Relaxed surfaces of Lu3Ga4Ni2 (Pnma)

Miller indices refer to the conventional cell with roughly a = 6.7 Å, b = 4.2 Å, c = 22.0 Å. A slab's termination, or an adsorbate's site, needn't be the most stable one. Unless it was free, the lattice is the bulk crystal's, which may come from another functional.

A (001) slab (16 Ga, 12 Lu and 8 Ni atoms), relaxed in RPBE:
36
Lattice="4.3115 0 0 0 6.8742 0 0 0 37.0991" pbc="T T F"
Lu 3.234 6.633 7.986
Ga 1.078 1.966 8.142
Ga 1.078 4.535 8.619
Ga 3.234 2.311 9.753
Ni 3.234 4.933 9.968
Lu 1.078 0.064 10.695
Lu 1.078 3.545 11.499
Ni 3.234 1.505 12.194
Ga 3.234 5.66 12.34
Ga 1.078 1.286 13.462
Ni 1.078 5.476 13.584
Lu 3.234 3.339 14.318
Lu 3.234 0 15.046
Ni 1.078 1.95 15.935
Ga 1.078 4.694 15.926
Ga 3.234 2.146 17.157
Ga 3.234 4.896 17.371
Lu 1.078 0.053 18.134
Lu 1.078 3.491 18.965
Ga 3.234 1.459 19.728
Ga 3.234 5.583 19.942
Ga 1.078 1.257 21.174
Ni 1.078 5.387 21.164
Lu 3.234 3.437 22.053
Lu 3.234 6.776 22.781
Ni 1.078 2.039 23.515
Ga 1.078 4.723 23.637
Ga 3.234 2.222 24.759
Ni 3.234 4.942 24.905
Lu 1.078 0.108 25.6
Lu 1.078 3.501 26.404
Ni 3.234 1.496 27.131
Ga 3.234 5.748 27.346
Ga 1.078 1.098 28.48
Ga 1.078 5.404 28.957
Lu 3.234 3.196 29.113

A (001) slab with H added as an adsorbate (32 Ga, 1 H, 24 Lu and 16 Ni atoms), relaxed in RPBE with the first 36 atoms held:
73
Lattice="4.3115 6.8742 0 -4.3115 6.8742 0 0 0 37.0991" pbc="T T F"
Lu -1.078 6.633 6.736
Lu 3.234 6.633 6.736
Ga 1.078 1.966 6.892
Ga 1.078 8.841 6.892
Ga 1.078 4.535 7.369
Ga 1.078 11.41 7.369
Ga -1.078 2.311 8.503
Ga -1.078 9.185 8.503
Ni -1.078 4.933 8.718
Ni -1.078 11.808 8.718
Lu -3.234 6.938 9.445
Lu 1.078 6.938 9.445
Lu 1.078 3.545 10.249
Lu 1.078 10.419 10.249
Ni -1.078 8.379 10.944
Ni 3.234 8.379 10.944
Ga -1.078 5.66 11.09
Ga 3.234 5.66 11.09
Ga -3.234 8.16 12.212
Ga 1.078 8.16 12.212
Ni -3.234 5.476 12.334
Ni 1.078 5.476 12.334
Lu -1.078 3.339 13.068
Lu -1.078 10.213 13.068
Lu -1.078 6.874 13.796
Lu 3.234 6.874 13.796
Ni 1.078 1.95 14.685
Ga 1.078 4.694 14.676
Ni 1.078 8.825 14.685
Ga 1.078 11.568 14.676
Ga -1.078 2.146 15.907
Ga -1.078 9.02 15.907
Ga -1.078 4.896 16.121
Ga -1.078 11.77 16.121
Lu -3.234 6.928 16.884
Lu 1.078 6.928 16.884
Lu 1.077 3.489 17.711
Lu 1.078 10.362 17.71
Ga -1.079 8.334 18.479
Ga 3.232 8.331 18.476
Ga -1.078 5.581 18.686
Ga 3.233 5.579 18.69
Ni -3.231 5.378 19.919
Ni 1.074 5.377 19.914
Ga -3.236 8.13 19.922
Ga 1.075 8.13 19.926
Lu -1.082 3.436 20.795
Lu -1.076 10.315 20.807
Lu -1.08 6.766 21.52
Lu 3.232 6.773 21.521
Ni 1.062 2.042 22.259
Ni 1.067 8.917 22.273
Ga 1.072 4.708 22.387
Ga 1.088 11.588 22.401
Ga -1.086 2.222 23.502
Ga -1.1 9.076 23.503
Ni -1.069 4.961 23.716
Ni -1.084 11.814 23.651
Lu 1.061 6.978 24.324
Lu -3.239 6.962 24.354
Lu 1.071 3.472 25.148
Lu 1.052 10.338 25.163
Ni -1.098 8.343 25.881
Ni 3.195 8.314 25.859
Ga 3.26 5.697 26.09
Ga -1.113 5.743 26.188
Ga -3.254 7.96 27.212
Ga 1.007 7.961 27.232
Ga 1.132 5.382 27.663
Lu -1.13 3.096 27.849
Ga -3.264 5.384 27.772
Lu -1.152 10.069 27.926
H 1.74 4.547 29.059

A (001) slab with H added as an adsorbate (32 Ga, 1 H, 24 Lu and 16 Ni atoms), relaxed in RPBE with the first 36 atoms held:
73
Lattice="4.3115 6.8742 0 -4.3115 6.8742 0 0 0 37.0991" pbc="T T F"
Lu -1.078 6.633 6.736
Lu 3.234 6.633 6.736
Ga 1.078 1.966 6.892
Ga 1.078 8.841 6.892
Ga 1.078 4.535 7.369
Ga 1.078 11.41 7.369
Ga -1.078 2.311 8.503
Ga -1.078 9.185 8.503
Ni -1.078 4.933 8.718
Ni -1.078 11.808 8.718
Lu -3.234 6.938 9.445
Lu 1.078 6.938 9.445
Lu 1.078 3.545 10.249
Lu 1.078 10.419 10.249
Ni -1.078 8.379 10.944
Ni 3.234 8.379 10.944
Ga -1.078 5.66 11.09
Ga 3.234 5.66 11.09
Ga -3.234 8.16 12.212
Ga 1.078 8.16 12.212
Ni -3.234 5.476 12.334
Ni 1.078 5.476 12.334
Lu -1.078 3.339 13.068
Lu -1.078 10.213 13.068
Lu -1.078 6.874 13.796
Lu 3.234 6.874 13.796
Ni 1.078 1.95 14.685
Ga 1.078 4.694 14.676
Ni 1.078 8.825 14.685
Ga 1.078 11.568 14.676
Ga -1.078 2.146 15.907
Ga -1.078 9.02 15.907
Ga -1.078 4.896 16.121
Ga -1.078 11.77 16.121
Lu -3.234 6.928 16.884
Lu 1.078 6.928 16.884
Lu 1.078 3.491 17.709
Lu 1.078 10.364 17.71
Ga -1.078 8.332 18.479
Ga 3.234 8.332 18.479
Ga -1.078 5.582 18.69
Ga 3.234 5.582 18.69
Ni -3.234 5.385 19.913
Ni 1.078 5.387 19.912
Ga -3.234 8.137 19.925
Ga 1.078 8.135 19.925
Lu -1.076 3.44 20.804
Lu -1.08 10.314 20.804
Lu -1.082 6.78 21.529
Lu 3.238 6.78 21.529
Ni 1.078 2.042 22.27
Ni 1.078 8.925 22.268
Ga 1.078 4.73 22.38
Ga 1.078 11.602 22.383
Ga -1.075 2.222 23.512
Ga -1.08 9.097 23.512
Ni -1.073 4.957 23.663
Ni -1.082 11.831 23.663
Lu 1.078 6.992 24.347
Lu -3.234 6.973 24.368
Lu 1.078 3.521 25.138
Lu 1.078 10.379 25.14
Ni -1.073 8.379 25.89
Ni 3.229 8.379 25.89
Ga -1.051 5.776 26.107
Ga 3.207 5.776 26.107
Ga 1.078 7.989 27.237
Ga -3.234 8.078 27.156
Ga -3.234 5.283 27.607
Ga 1.078 5.399 27.735
Lu -1.062 3.2 27.87
Lu -1.094 10.074 27.87
H -3.234 6.787 28.463

A (001) slab with S added as an adsorbate (32 Ga, 24 Lu, 16 Ni and 1 S atoms), relaxed in RPBE with the first 36 atoms held:
73
Lattice="4.3115 6.8742 0 -4.3115 6.8742 0 0 0 37.0991" pbc="T T F"
Lu -1.078 6.633 6.736
Lu 3.234 6.633 6.736
Ga 1.078 1.966 6.892
Ga 1.078 8.841 6.892
Ga 1.078 4.535 7.369
Ga 1.078 11.41 7.369
Ga -1.078 2.311 8.503
Ga -1.078 9.185 8.503
Ni -1.078 4.933 8.718
Ni -1.078 11.808 8.718
Lu -3.234 6.938 9.445
Lu 1.078 6.938 9.445
Lu 1.078 3.545 10.249
Lu 1.078 10.419 10.249
Ni -1.078 8.379 10.944
Ni 3.234 8.379 10.944
Ga -1.078 5.66 11.09
Ga 3.234 5.66 11.09
Ga -3.234 8.16 12.212
Ga 1.078 8.16 12.212
Ni -3.234 5.476 12.334
Ni 1.078 5.476 12.334
Lu -1.078 3.339 13.068
Lu -1.078 10.213 13.068
Lu -1.078 6.874 13.796
Lu 3.234 6.874 13.796
Ni 1.078 1.95 14.685
Ga 1.078 4.694 14.676
Ni 1.078 8.825 14.685
Ga 1.078 11.568 14.676
Ga -1.078 2.146 15.907
Ga -1.078 9.02 15.907
Ga -1.078 4.896 16.121
Ga -1.078 11.77 16.121
Lu -3.234 6.928 16.884
Lu 1.078 6.928 16.884
Lu 1.078 3.49 17.713
Lu 1.078 10.364 17.712
Ga -1.08 8.331 18.479
Ga 3.235 8.331 18.479
Ga -1.077 5.575 18.689
Ga 3.233 5.575 18.689
Ni -3.234 5.384 19.91
Ni 1.078 5.383 19.907
Ga -3.234 8.133 19.93
Ga 1.078 8.135 19.923
Lu -1.077 3.427 20.819
Lu -1.078 10.302 20.819
Lu -1.087 6.776 21.524
Lu 3.243 6.776 21.524
Ni 1.078 2.038 22.289
Ni 1.078 8.889 22.271
Ga 1.078 4.741 22.373
Ga 1.078 11.606 22.388
Ga -1.087 2.181 23.531
Ga -1.069 9.055 23.531
Ni -1.081 4.9 23.609
Ni -1.075 11.774 23.609
Lu -3.234 6.988 24.412
Lu 1.078 6.993 24.376
Lu 1.078 3.498 25.129
Lu 1.078 10.36 25.167
Ni -1.093 8.407 25.948
Ni 3.249 8.407 25.948
Ga -1.089 5.662 26.029
Ga 3.245 5.662 26.029
Ga -3.234 7.946 27.24
Ga 1.078 8.159 27.256
Ga -3.234 5.371 27.636
Ga 1.078 5.613 27.552
Lu -0.943 3.262 28.058
Lu -1.213 10.136 28.058
S 1.078 2.292 29.398

A (001) slab (32 Ga, 24 Lu and 16 Ni atoms), relaxed in RPBE with the first 36 atoms held:
72
Lattice="4.3115 6.8742 0 -4.3115 6.8742 0 0 0 37.0991" pbc="T T F"
Lu -1.078 6.633 6.736
Lu 3.234 6.633 6.736
Ga 1.078 1.966 6.892
Ga 1.078 8.841 6.892
Ga 1.078 4.535 7.369
Ga 1.078 11.41 7.369
Ga -1.078 2.311 8.503
Ga -1.078 9.185 8.503
Ni -1.078 4.933 8.718
Ni -1.078 11.808 8.718
Lu -3.234 6.938 9.445
Lu 1.078 6.938 9.445
Lu 1.078 3.545 10.249
Lu 1.078 10.419 10.249
Ni -1.078 8.379 10.944
Ni 3.234 8.379 10.944
Ga -1.078 5.66 11.09
Ga 3.234 5.66 11.09
Ga -3.234 8.16 12.212
Ga 1.078 8.16 12.212
Ni -3.234 5.476 12.334
Ni 1.078 5.476 12.334
Lu -1.078 3.339 13.068
Lu -1.078 10.213 13.068
Lu -1.078 6.874 13.796
Lu 3.234 6.874 13.796
Ni 1.078 1.95 14.685
Ga 1.078 4.694 14.676
Ni 1.078 8.825 14.685
Ga 1.078 11.568 14.676
Ga -1.078 2.146 15.907
Ga -1.078 9.02 15.907
Ga -1.078 4.896 16.121
Ga -1.078 11.77 16.121
Lu -3.234 6.928 16.884
Lu 1.078 6.928 16.884
Lu 1.078 3.491 17.711
Lu 1.078 10.365 17.711
Ga -1.078 8.332 18.477
Ga 3.234 8.332 18.477
Ga -1.078 5.582 18.692
Ga 3.233 5.582 18.692
Ni -3.234 5.382 19.917
Ni 1.078 5.381 19.916
Ga -3.234 8.13 19.923
Ga 1.078 8.128 19.923
Lu -1.079 3.437 20.803
Lu -1.077 10.311 20.803
Lu -1.079 6.777 21.533
Lu 3.235 6.777 21.533
Ni 1.078 2.042 22.266
Ni 1.078 8.915 22.264
Ga 1.078 4.726 22.388
Ga 1.078 11.598 22.391
Ga -1.079 2.229 23.509
Ga -1.077 9.104 23.509
Ni -1.077 4.947 23.658
Ni -1.078 11.821 23.658
Lu -3.234 6.992 24.354
Lu 1.078 6.991 24.352
Lu 1.078 3.509 25.154
Lu 1.078 10.385 25.159
Ni -1.078 8.385 25.882
Ni 3.234 8.385 25.882
Ga -1.078 5.76 26.101
Ga 3.234 5.76 26.101
Ga -3.234 7.99 27.23
Ga 1.078 7.993 27.225
Ga -3.234 5.415 27.711
Ga 1.078 5.416 27.715
Lu -1.074 3.206 27.87
Lu -1.081 10.081 27.87
